Relaxed structures: P42/mnm MgF2(110) on C2/m Sc2Si2O7(010)

3 cells of MgF2(110) on 2 of Sc2Si2O7(010), with [1-1-1] along [101]; the film is strained by +3.3% and −2.2% in the plane and −0.6% along its normal. The learned potential PET-MAD placed the film on the substrate, for up to three pairs of terminations. DFT then relaxed up to 6 Å on each side of the interface, with the rest of the substrate held and the rest of the film rigid, and the same atoms of each slab alone.

The interface (72 F, 36 Mg, 70 O, 20 Sc and 20 Si atoms), relaxed in r2SCAN+rVV10:
218
Lattice="3.2479 6.3531 0 -6.1141 6.3531 0 0 0 53.76" pbc="T T F"
O 0.714 1.758 6.878
O -2.15 4.596 6.875
O -0.719 8.111 6.878
O -3.583 10.949 6.875
Sc -0.717 3.176 6.959
Sc -2.15 9.529 6.959
O -3.774 6.353 8.066
O 0.907 6.353 8.066
Si -2.99 4.953 8.203
Si 1.691 4.953 8.203
Si -4.556 7.753 8.204
Si 0.125 7.753 8.204
O -1.839 2.424 8.405
O 0.405 3.931 8.406
O -3.272 8.777 8.405
O -1.029 10.284 8.406
O 0.653 1.441 9.578
O -2.086 4.913 9.578
O -0.78 7.794 9.578
O -3.519 11.266 9.578
Sc -0.717 3.177 9.984
Sc -2.15 9.531 9.984
Sc 0 0.001 10.914
Sc -1.433 6.354 10.914
O -1.366 1.674 11.23
O -0.069 4.68 11.231
O -2.799 8.027 11.23
O -1.502 11.034 11.231
O -3.057 3.177 12.558
O 1.624 3.177 12.558
Si -3.807 4.601 12.558
Si 0.874 4.601 12.558
O -2.588 5.679 12.558
O 2.093 5.679 12.558
O -4.959 7.027 12.558
O -0.278 7.027 12.558
Si -3.74 8.105 12.558
Si 0.941 8.105 12.558
O -1.378 1.675 13.898
O -0.055 4.678 13.898
O -2.812 8.028 13.898
O -1.488 11.031 13.898
Sc 0 0 14.178
Sc -1.433 6.353 14.178
Sc -0.717 3.177 15.186
Sc -2.15 9.53 15.186
O 0.662 1.502 15.466
O -2.095 4.851 15.466
O -0.771 7.855 15.466
O -3.528 11.204 15.466
O -1.872 2.503 16.806
O 0.439 3.85 16.806
Si -3.024 4.929 16.806
Si 1.657 4.929 16.806
O -3.774 6.353 16.806
O 0.907 6.353 16.806
Si -4.523 7.778 16.806
Si 0.158 7.778 16.806
O -3.305 8.856 16.806
O -0.994 10.203 16.806
O 0.662 1.502 18.146
O -2.095 4.851 18.146
O -0.771 7.855 18.146
O -3.528 11.204 18.146
Sc -0.717 3.177 18.426
Sc -2.15 9.53 18.426
Sc 0 0 19.434
Sc -1.433 6.353 19.434
O -1.378 1.675 19.714
O -0.055 4.678 19.714
O -2.812 8.028 19.714
O -1.488 11.031 19.714
O -3.057 3.177 21.054
O 1.624 3.177 21.054
Si -3.807 4.601 21.054
Si 0.874 4.601 21.054
O -2.588 5.679 21.054
O 2.093 5.679 21.054
O -4.959 7.027 21.054
O -0.278 7.027 21.054
Si -3.74 8.105 21.054
Si 0.941 8.105 21.054
O -1.358 1.68 22.378
O -0.066 4.686 22.384
O -2.802 8.031 22.386
O -1.484 11.04 22.389
Sc -1.446 6.352 22.686
Sc -2.866 12.7 22.694
Sc -0.703 3.186 23.631
Sc -2.099 9.525 23.649
O -0.707 7.816 23.923
O 0.64 1.473 23.998
O -2.081 4.95 24.086
O -3.418 11.209 24.057
O -1.875 2.503 25.205
O 0.441 3.955 25.216
O -3.288 8.781 25.196
Si 0.186 7.714 25.294
O -0.996 10.224 25.296
Si 1.756 4.926 25.395
Si -3.019 4.965 25.44
O 1.091 6.389 25.379
Si -4.571 7.769 25.362
O -3.856 6.339 25.531
O -0.766 7.817 26.578
O 0.657 1.742 26.668
Sc -0.773 3.262 26.672
Sc -2.088 9.288 26.73
O -2.174 4.715 26.816
O -3.597 11.009 26.822
F -3.435 8.459 28.121
F -1.254 1.959 28.194
F -0.994 9.447 28.533
F 0.344 3.918 28.633
Mg 0.765 1.8 28.7
Mg 2.132 5.204 28.721
F -5.474 6.244 28.898
F 0.535 6.386 29.13
F -2.576 6.436 29.433
Mg -4.093 4.957 29.475
Mg -1.014 5.261 29.453
Mg 0.644 8.362 29.529
F -2.382 3.951 29.692
F -2.787 10.375 29.725
Mg -2.566 8.425 29.806
F -4.335 8.269 30.562
F -1.121 1.825 30.721
F -0.904 8.224 30.74
F -4.194 5.171 31.38
F -1.001 5.271 31.388
F 1.949 5.278 31.368
F -2.585 9.558 32.503
Mg -1.138 1.955 32.636
F -2.687 3.242 32.62
F -2.619 7.117 32.573
Mg -4.207 8.335 32.617
Mg -2.582 11.519 32.568
F 0.408 3.241 32.652
Mg -2.633 5.172 32.666
Mg 0.502 5.182 32.664
F -5.702 7.077 32.714
Mg -0.999 8.338 32.707
F 0.512 7.111 32.771
F -4.208 5.155 33.922
F -1.087 5.155 33.922
F 2.033 5.155 33.922
F -1.151 1.978 34.617
F -4.145 8.332 34.617
F -1.024 8.331 34.617
Mg 0.409 1.978 35.881
F -2.662 3.91 35.881
F 0.459 3.91 35.881
Mg -4.208 5.155 35.881
Mg -1.088 5.155 35.881
Mg 2.033 5.155 35.881
F -5.754 6.4 35.881
F -2.634 6.4 35.881
F 0.487 6.4 35.881
Mg -2.584 8.332 35.881
Mg 0.536 8.332 35.881
F -2.535 10.263 35.881
F -1.151 1.978 37.145
F -4.145 8.332 37.145
F -1.024 8.332 37.145
F -4.208 5.155 37.84
F -1.088 5.155 37.84
F 2.033 5.155 37.84
Mg -1.151 1.978 39.103
F -2.697 3.224 39.104
F 0.424 3.224 39.104
Mg -2.648 5.155 39.103
Mg 0.473 5.155 39.103
F -5.719 7.087 39.103
F -2.598 7.087 39.103
F 0.522 7.087 39.103
Mg -4.145 8.332 39.103
Mg -1.024 8.332 39.103
F -2.57 9.577 39.104
Mg -2.521 11.508 39.103
F -4.208 5.155 40.367
F -1.087 5.155 40.367
F 2.033 5.155 40.367
F -1.151 1.978 41.062
F -4.145 8.332 41.062
F -1.024 8.331 41.062
Mg 0.409 1.979 42.292
F -2.663 3.904 42.331
F 0.458 3.904 42.331
F -5.755 6.407 42.336
F -2.634 6.407 42.336
F 0.486 6.407 42.336
Mg -2.584 8.332 42.292
Mg 0.536 8.332 42.292
F -2.536 10.257 42.331
Mg -4.21 5.154 42.375
Mg -1.089 5.154 42.375
Mg 2.032 5.154 42.375
F -1.151 1.984 43.576
F -4.144 8.337 43.576
F -1.024 8.337 43.576
F -4.207 5.15 44.339
F -1.087 5.15 44.339
F 2.034 5.15 44.339
Mg -1.15 1.979 45.478
Mg -4.144 8.332 45.478
Mg -1.023 8.332 45.478
F 0.395 0.78 45.682
F -2.696 3.176 45.692
F 0.425 3.176 45.692
Mg -2.644 5.155 45.749
Mg 0.476 5.155 45.749
F -2.598 7.133 45.682
F 0.522 7.133 45.682
F -2.569 9.529 45.692
Mg -2.517 11.508 45.749
F -4.204 5.161 46.871
F -1.083 5.161 46.871
F 2.037 5.161 46.871

The strained slab of P42/mnm MgF2(110) alone (72 F and 36 Mg atoms), relaxed in r2SCAN+rVV10:
108
Lattice="3.2479 6.3531 0 -6.1141 6.3531 0 0 0 32" pbc="T T F"
F -1.148 1.97 6.623
F -4.141 8.322 6.623
F -1.021 8.323 6.623
Mg 0.412 1.974 7.728
Mg -2.581 8.328 7.728
Mg 0.54 8.327 7.728
F -2.659 3.952 7.804
F 0.462 3.952 7.804
F -5.75 6.349 7.816
F -2.629 6.351 7.816
F 0.491 6.35 7.816
F -2.531 10.306 7.804
Mg -4.204 5.151 8.006
Mg -1.084 5.151 8.006
Mg 2.037 5.151 8.006
F -1.148 1.979 9.153
F -4.141 8.332 9.153
F -1.02 8.332 9.153
F -4.204 5.148 9.913
F -1.084 5.149 9.913
F 2.037 5.149 9.913
Mg -1.147 1.975 11.114
Mg -4.14 8.328 11.114
Mg -1.02 8.328 11.114
F -2.693 3.225 11.157
F 0.427 3.224 11.158
Mg -2.644 5.151 11.197
Mg 0.477 5.151 11.197
F -5.715 7.077 11.154
F -2.594 7.077 11.153
F 0.526 7.077 11.153
F -2.566 9.578 11.157
Mg -2.517 11.504 11.197
F -4.204 5.152 12.429
F -1.083 5.152 12.429
F 2.037 5.152 12.429
F -1.147 1.975 13.124
F -4.141 8.328 13.124
F -1.02 8.328 13.124
Mg 0.413 1.975 14.388
F -2.658 3.907 14.388
F 0.462 3.907 14.388
Mg -4.204 5.152 14.388
Mg -1.084 5.152 14.388
Mg 2.037 5.152 14.388
F -5.75 6.397 14.388
F -2.63 6.397 14.388
F 0.491 6.397 14.388
Mg -2.58 8.328 14.388
Mg 0.54 8.328 14.388
F -2.531 10.26 14.388
F -1.147 1.975 15.651
F -4.141 8.328 15.651
F -1.02 8.328 15.651
F -4.204 5.152 16.346
F -1.084 5.152 16.346
F 2.037 5.151 16.346
Mg -1.147 1.975 17.61
F -2.693 3.22 17.61
F 0.427 3.22 17.61
Mg -2.644 5.152 17.61
Mg 0.477 5.152 17.61
F -5.715 7.083 17.61
F -2.595 7.083 17.61
F 0.526 7.083 17.61
Mg -4.141 8.328 17.61
Mg -1.02 8.328 17.61
F -2.566 9.573 17.61
Mg -2.517 11.505 17.61
F -4.204 5.152 18.874
F -1.083 5.152 18.874
F 2.037 5.152 18.874
F -1.147 1.975 19.569
F -4.141 8.328 19.569
F -1.02 8.328 19.569
Mg 0.413 1.976 20.799
F -2.659 3.901 20.838
F 0.461 3.901 20.838
F -5.751 6.403 20.842
F -2.631 6.403 20.842
F 0.49 6.403 20.842
Mg -2.581 8.329 20.799
Mg 0.54 8.329 20.799
F -2.532 10.254 20.838
Mg -4.206 5.151 20.881
Mg -1.085 5.151 20.881
Mg 2.036 5.151 20.881
F -1.147 1.98 22.083
F -4.14 8.334 22.083
F -1.02 8.334 22.083
F -4.204 5.147 22.845
F -1.083 5.147 22.845
F 2.038 5.147 22.845
Mg -1.146 1.976 23.985
Mg -4.14 8.329 23.985
Mg -1.019 8.329 23.985
F -2.692 3.173 24.198
F 0.429 3.173 24.198
F -5.715 7.13 24.189
F -2.595 7.13 24.189
F 0.526 7.13 24.189
F -2.565 9.526 24.198
Mg -2.641 5.151 24.256
Mg 0.48 5.151 24.256
Mg -2.513 11.504 24.256
F -4.2 5.157 25.378
F -1.08 5.157 25.378
F 2.041 5.157 25.378
